Relaxed surfaces of Co2O3 (Pbcn)

Miller indices refer to the conventional cell with roughly a = 6.8 Å, b = 4.9 Å, c = 5.1 Å. A slab's termination, or an adsorbate's site, needn't be the most stable one. Unless it was free, the lattice is the bulk crystal's, which may come from another functional.

A (100) slab (16 Co and 24 O atoms), relaxed in r2SCAN:
40
Lattice="4.7951 0 0 0 4.9701 0 0 0 26.3532" pbc="T T F"
O 2.877 1.888 7.046
O 1.919 4.373 7.046
Co 3.509 0.214 7.413
Co 1.286 2.699 7.413
O 0.259 1.256 7.974
O 4.536 3.742 7.974
Co 3.612 2.319 8.742
Co 1.183 4.804 8.742
O 2.912 0.521 9.11
O 1.883 3.006 9.11
O 0.507 0.543 10.422
O 4.288 3.028 10.422
Co 1.191 2.313 10.758
Co 3.604 4.798 10.758
O 2.652 1.243 11.465
O 2.143 3.728 11.465
Co 1.195 0.172 12.177
Co 3.6 2.657 12.177
O 0.519 1.957 12.505
O 4.277 4.442 12.505
O 2.916 1.957 13.848
O 1.879 4.442 13.848
Co 3.593 0.172 14.176
Co 1.203 2.657 14.176
O 0.255 1.243 14.888
O 4.54 3.728 14.888
Co 3.589 2.313 15.595
Co 1.206 4.798 15.595
O 2.905 0.543 15.931
O 1.89 3.028 15.931
O 0.514 0.521 17.243
O 4.281 3.006 17.243
Co 1.214 2.319 17.611
Co 3.581 4.804 17.611
O 2.657 1.256 18.38
O 2.138 3.742 18.38
Co 1.112 0.214 18.94
Co 3.683 2.699 18.94
O 0.479 1.888 19.307
O 4.316 4.373 19.307

A (211) slab (40 Co and 60 O atoms), relaxed in r2SCAN:
100
Lattice="6.9062 0 0 -0.2475 9.7173 0 0 0 26.0788" pbc="T T F"
O 5.273 1.429 7.093
O 0.142 5.938 7.322
O 4.562 4.279 7.42
O 2.568 2.835 7.517
O 0.885 0.722 7.68
O 3.987 8.904 7.718
Co 5.973 0.073 7.979
Co 2.353 9.705 8.09
Co 0.935 2.481 8.237
Co 4.352 2.537 8.151
Co 2.818 4.534 8.212
Co 6.206 4.663 8.219
Co 0.857 7.159 8.358
Co 4.406 7.299 8.449
O 2.711 6.462 8.549
O 6.149 7.988 8.618
O 6.008 2.856 8.895
O 1.092 4.272 8.956
O 3.614 1.095 9.206
O 5.207 5.796 9.357
O 1.629 8.652 9.372
O 3.6 3.62 9.637
O 6.102 0.408 9.849
O 1.184 1.89 9.91
O 0.729 6.488 10.142
O 4.179 7.956 10.136
Co 2.486 7.205 10.383
Co 5.962 7.199 10.432
Co 0.948 0.098 10.619
Co 4.412 0.112 10.624
Co 2.871 2.176 10.598
Co 6.314 2.173 10.585
Co 1.086 4.791 10.796
Co 4.529 4.81 10.796
O 6.287 4.04 11.092
O 2.857 5.528 11.077
O 2.626 0.387 11.341
O 4.623 1.863 11.348
O 0.025 8.374 11.611
O 1.892 3.35 11.787
O 5.27 6.205 11.873
O 0.22 1.162 12.04
O 2.528 7.676 12.287
O 4.528 9.143 12.3
O 4.293 4.032 12.564
O 0.865 5.512 12.564
Co 6.078 4.747 12.855
Co 2.621 4.751 12.86
Co 2.74 9.433 13.018
Co 6.198 9.437 13.024
Co 0.837 7.378 13.061
Co 4.285 7.373 13.055
Co 1.203 2.342 13.218
Co 4.652 2.346 13.224
O 2.959 1.581 13.515
O 6.438 3.061 13.515
O 5.955 7.668 13.779
O 1.049 9.134 13.791
O 3.604 5.931 14.039
O 5.46 0.889 14.206
O 1.932 3.743 14.292
O 3.552 8.436 14.468
O 6.107 5.23 14.731
O 1.199 6.706 14.738
O 0.967 1.566 15.002
O 4.443 3.053 14.987
Co 2.739 2.302 15.283
Co 6.201 2.283 15.283
Co 0.953 4.918 15.481
Co 4.417 4.92 15.494
Co 2.876 6.995 15.46
Co 6.318 6.981 15.455
Co 4.521 9.611 15.647
Co 1.091 9.606 15.696
O 3.095 0.605 15.937
O 6.304 8.854 15.943
O 2.64 5.203 16.169
O 4.629 6.685 16.229
O 0.225 3.473 16.442
O 5.523 1.298 16.722
O 1.948 8.158 16.707
O 0.211 5.999 16.873
O 2.732 2.822 17.123
O 4.723 4.238 17.184
O 1.114 0.631 17.529
O 4.334 8.822 17.461
Co 6.077 9.511 17.63
Co 2.72 9.652 17.721
Co 2.889 4.612 17.842
Co 4.524 2.43 17.86
Co 1.006 2.559 17.867
Co 6.378 4.556 17.927
Co 1.224 7.105 17.989
Co 4.757 7.02 18.1
O 2.939 6.371 18.399
O 6.496 7.907 18.361
O 1.256 4.258 18.562
O 6.169 2.814 18.658
O 3.682 1.155 18.757
O 5.458 5.664 18.986

A (010) slab (24 Co and 36 O atoms), relaxed in r2SCAN:
60
Lattice="4.9701 0 0 0 6.8405 0 0 0 27.8945" pbc="T T F"
O 1.243 3.42 7.073
O 1.915 1.024 7.307
O 0.57 5.817 7.307
Co 0.206 0.685 8.014
Co 2.528 2.667 7.959
Co 4.927 4.174 7.959
Co 2.279 6.156 8.014
O 4.429 2.389 8.562
O 3.026 4.452 8.562
O 3.728 0 8.928
O 1.243 0 9.418
O 1.976 2.388 9.68
O 0.509 4.453 9.68
Co 0.153 2.705 10.324
Co 2.332 4.135 10.324
Co 2.664 0.719 10.363
Co 4.791 6.122 10.363
O 4.439 1.038 11.033
O 3.017 5.803 11.033
O 3.728 3.42 11.285
O 1.243 3.42 11.799
O 1.952 1.039 12.075
O 0.533 5.801 12.075
Co 0.17 0.715 12.749
Co 2.315 6.126 12.749
Co 2.651 2.709 12.75
Co 4.804 4.131 12.75
O 4.438 2.385 13.429
O 3.017 4.455 13.429
O 3.728 0 13.692
O 1.243 0 14.202
O 1.953 2.385 14.465
O 0.532 4.455 14.465
Co 2.655 0.715 15.146
Co 0.166 2.709 15.144
Co 2.319 4.131 15.144
Co 4.8 6.126 15.146
O 4.437 1.039 15.819
O 3.018 5.801 15.819
O 3.728 3.42 16.096
O 1.243 3.42 16.609
O 1.953 1.038 16.862
O 0.532 5.803 16.862
Co 0.179 0.719 17.532
Co 2.306 6.122 17.532
Co 2.638 2.705 17.571
Co 4.817 4.135 17.571
O 4.461 2.388 18.215
O 2.994 4.453 18.215
O 3.728 0 18.476
O 1.243 0 18.966
O 1.944 2.389 19.332
O 0.541 4.452 19.332
Co 2.691 0.685 19.881
Co 0.043 2.667 19.936
Co 2.442 4.174 19.936
Co 4.764 6.156 19.881
O 4.4 1.024 20.588
O 3.055 5.817 20.588
O 3.728 3.42 20.821

A (111) slab (32 Co and 48 O atoms), relaxed in r2SCAN:
80
Lattice="6.9062 0 0 3.3293 7.6617 0 0 0 26.7356" pbc="T T F"
O 3.658 5.79 7.201
O 8.144 4.216 7.782
Co 4.415 7.27 7.845
O 6.39 0.425 7.868
Co 8.074 7.292 7.898
O 6.327 6.622 8.165
O 1.898 1.28 8.283
O 6.141 2.921 8.334
Co 2.876 4.809 8.445
Co 6.406 4.72 8.473
Co 7.918 2.77 9.029
Co 4.523 2.801 9.12
O 4.433 0.901 9.19
O 8.809 6.231 9.204
O 4.672 4.682 9.262
O 2.683 3.272 9.625
Co 2.723 0.273 9.673
O 4.314 7.15 9.7
Co 6.22 0.263 9.769
O 7.19 4.26 10.101
O 7.188 1.743 10.476
O 4.763 2.702 10.911
Co 4.669 5.743 10.851
Co 8.101 5.758 10.856
O 6.439 6.533 10.883
O 2.773 1.293 11.337
O 2.961 5.12 11.364
O 8.84 7.424 11.443
Co 2.983 3.183 11.461
Co 6.453 3.195 11.469
Co 1.082 1.248 12.164
Co 4.529 1.243 12.177
O 5.472 4.687 12.239
O 8.199 3.143 12.285
O 4.442 6.983 12.294
O 6.205 1.753 12.76
O 7.869 5.585 12.766
Co 6.199 6.358 12.816
Co 9.654 6.356 12.82
O 3.795 2.702 13.17
O 3.853 0.187 13.566
Co 4.779 4.193 13.919
Co 8.23 4.195 13.915
O 1.443 1.135 13.976
O 3.109 4.966 13.97
O 6.537 3.568 14.442
O 5.506 5.864 14.496
O 9.685 7.408 14.451
Co 3.119 1.646 14.559
Co 6.567 1.641 14.571
O 2.138 3.126 15.293
Co 4.525 7.355 15.266
Co 7.995 7.367 15.275
O 4.876 1.596 15.398
O 8.017 5.431 15.372
O 2.886 0.187 15.825
O 4.539 4.017 15.852
Co 2.877 4.792 15.88
Co 6.309 4.807 15.884
O 7.367 1.146 16.26
O 3.788 6.291 16.634
Co 1.429 2.626 16.967
O 6.664 3.401 17.036
Co 4.925 2.616 17.063
O 8.295 7.279 17.11
O 3.216 1.988 17.546
O 2.169 4.32 17.532
O 6.306 5.869 17.473
Co 3.126 0.088 17.616
Co 6.636 0.119 17.707
Co 8.102 5.742 18.29
Co 4.572 5.831 18.263
O 4.837 7.63 18.401
O 5.75 1.609 18.453
O 4.651 3.928 18.571
Co 2.904 3.259 18.838
O 1.259 2.464 18.868
Co 6.563 3.281 18.89
O 2.834 6.335 18.953
O 7.32 4.76 19.534
